Relaxed crystal structures

Cu2WS4 (P-42c), relaxed in r2SCAN+rVV10:
{"group": "P-42c", "cell": {"a": 5.348, "c": 10.759}, "sites": [["W", "2a", 0, 0, 0.25], ["Cu", "2b", 0.5, 0, 0.25], ["Cu", "2e", 0, 0, 0], ["S", "8n", 0.2399, 0.2426, 0.3697]]}

Cu2WS4 (P-42c), relaxed in r2SCANh:
{"group": "P-42c", "cell": {"a": 5.43, "c": 10.852}, "sites": [["W", "2a", 0, 0, 0.25], ["Cu", "2b", 0.5, 0, 0.25], ["Cu", "2e", 0, 0, 0], ["S", "8n", 0.2366, 0.2366, 0.3682]]}

Sn2SiS4 (Pnma), relaxed in r2SCAN:
{"group": "Pnma", "cell": {"a": 9.237, "b": 6.511, "c": 12.065}, "sites": [["Sn", "4c", 0.61, 0.25, 0.4212], ["Sn", "4c", -0.0189, 0.25, 0.6225], ["Si", "4c", 0.2546, 0.25, 0.4529], ["S", "4c", 1.0309, 0.25, 0.4049], ["S", "4c", 0.2555, 0.25, 0.6285], ["S", "8d", 0.3715, 0.5032, 0.3901]]}

Tl2MoS4 (Pnma), relaxed in r2SCAN+rVV10:
{"group": "Pnma", "cell": {"a": 9.362, "b": 6.805, "c": 11.933}, "sites": [["Tl", "4c", 0.6517, 0.25, 0.3821], ["Tl", "4c", 0.9492, 0.25, 0.6468], ["Mo", "4c", 0.2561, 0.25, 0.4394], ["S", "4c", 0.0277, 0.25, 0.391], ["S", "4c", 0.2671, 0.25, 0.6225], ["S", "8d", 0.3661, 0.5088, 0.3765]]}

Pb2SiS4 (Fddd), relaxed in r2SCAN+rVV10:
{"group": "Fddd", "origin": 2, "cell": {"a": 7.956, "b": 15.945, "c": 11.485}, "sites": [["Pb", "16g", 0.125, 0.125, 0.4388], ["Si", "8a", 0.125, 0.125, 0.125], ["S", "32h", 0.9759, 0.052, 0.2403]]}

Sr2SiS4 (Fddd), relaxed in r2SCAN+rVV10:
{"group": "Fddd", "origin": 2, "cell": {"a": 7.665, "b": 15.874, "c": 12.264}, "sites": [["Sr", "16g", 0.125, 0.125, 0.4319], ["Si", "8a", 0.125, 0.125, 0.125], ["S", "32h", 0.9646, 0.0525, 0.2312]]}

Pb2SiS4 (P21/c), relaxed in r2SCAN+rVV10:
{"group": "P2_1/c", "cell": {"a": 8.45, "b": 6.711, "c": 12.998, "beta": 108.71}, "sites": [["Pb", "4e", 0.0499, 0.1732, 0.3668], ["Pb", "4e", 0.4334, 0.685, 0.1257], ["Si", "4e", 0.2115, 0.249, 0.6461], ["S", "4e", 0.0502, 0.7353, 0.9373], ["S", "4e", 0.2701, 0.5097, 0.7431], ["S", "4e", 0.2806, 0.0112, 0.76], ["S", "4e", 0.3549, 0.2244, 0.5391]]}

Sn2SiS4 (P21/c), relaxed in r2SCAN+rVV10:
{"group": "P2_1/c", "cell": {"a": 8.564, "b": 6.791, "c": 12.801, "beta": 108.9}, "sites": [["Sn", "4e", 0.0583, 0.1588, 0.3744], ["Sn", "4e", 0.4267, 0.6742, 0.1251], ["Si", "4e", 0.2177, 0.2237, 0.6576], ["S", "4e", 0.0416, 0.7197, 0.928], ["S", "4e", 0.2813, 0.4814, 0.7553], ["S", "4e", 0.2858, -0.0235, 0.7628], ["S", "4e", 0.3499, 0.1984, 0.5421]]}

Tl2GeS4 (C2/m), relaxed in r2SCAN+rVV10:
{"group": "C2/m", "cell": {"a": 13.507, "b": 6.916, "c": 9.249, "beta": 121.07}, "sites": [["Tl", "4i", 0.8542, 0, 0.2143], ["Tl", "4i", 0.6026, 0, 0.3705], ["Ge", "4i", 0.1623, 0, 0.2098], ["S", "4i", 0.3384, 0, 0.2661], ["S", "4i", 0.1186, 0, 0.4048], ["S", "8j", 0.0857, 0.2561, 0.0313]]}

Tl2GeS4 (P-1), relaxed in r2SCAN+rVV10:
{"group": "P-1", "cell": {"a": 7.524, "b": 6.913, "c": 9.248, "alpha": 89.28, "beta": 118.08, "gamma": 115.84}, "sites": [["Tl", "2i", 0.7107, 0.8433, 0.2157], ["Tl", "2i", 0.2056, 0.599, 0.3717], ["Ge", "2i", 0.3237, 0.1725, 0.209], ["S", "2i", 0.674, 0.3543, 0.2636], ["S", "2i", 0.2396, 0.1256, 0.4055], ["S", "2i", 0.1454, 0.3371, 0.0205], ["S", "2i", 0.1949, 0.8486, 0.0414]]}

Tl2SiS4 (P-1), relaxed in r2SCAN+rVV10:
{"group": "P-1", "cell": {"a": 7.546, "b": 6.875, "c": 9.172, "alpha": 89.79, "beta": 118.29, "gamma": 116.2}, "sites": [["Tl", "2i", 0.7046, 0.8475, 0.2105], ["Tl", "2i", 0.2049, 0.6025, 0.3703], ["Si", "2i", 0.3186, 0.1655, 0.2059], ["S", "2i", 0.6537, 0.3349, 0.2545], ["S", "2i", 0.2466, 0.1282, 0.3995], ["S", "2i", 0.1626, 0.3362, 0.0316], ["S", "2i", 0.1871, 0.8474, 0.0421]]}

Tl2GeS4 (P21/c), relaxed in r2SCAN+rVV10:
{"group": "P2_1/n", "cell": {"a": 13.309, "b": 8.838, "c": 6.369, "beta": 85.72}, "sites": [["Tl", "4e", 0.2594, 0.3932, 0.656], ["Tl", "4e", 0.9036, 0.4163, 0.7134], ["Ge", "4e", 0.0628, 0.1957, 0.0993], ["S", "4e", 0.2095, 0.2929, 0.1353], ["S", "4e", 0.9261, 0.3221, 0.186], ["S", "4e", 0.0713, 0.9694, 0.2673], ["S", "4e", 0.0692, 0.1284, 0.7512]]}

Tl2GeS4 (P21/c), relaxed in r2SCAN+rVV10:
{"group": "P2_1/c", "cell": {"a": 7.182, "b": 13.493, "c": 8.874, "beta": 120.48}, "sites": [["Tl", "4e", 0.719, 0.2561, 0.261], ["Tl", "4e", 0.7371, 0.9017, 0.3039], ["Ge", "4e", 0.144, 0.0609, 0.2505], ["S", "4e", 0.189, 0.2065, 0.3665], ["S", "4e", 0.2084, 0.9303, 0.4116], ["S", "4e", 0.311, 0.0624, 0.0919], ["S", "4e", 0.7846, 0.0726, 0.0369]]}

Tl2GeS4 (P21/c), relaxed in r2SCAN+rVV10:
{"group": "P2_1/c", "cell": {"a": 11.658, "b": 7.738, "c": 8.344, "beta": 105.72}, "sites": [["Tl", "4e", 0.0439, 0.0753, 0.228], ["Tl", "4e", 0.3383, 0.1038, 0.6859], ["Ge", "4e", 0.2609, 0.6347, 0.5504], ["S", "4e", 0.1327, 0.6653, 0.0488], ["S", "4e", 0.1946, 0.1172, 0.9463], ["S", "4e", 0.3574, 0.55, 0.8165], ["S", "4e", 0.4159, 0.7283, 0.4497]]}
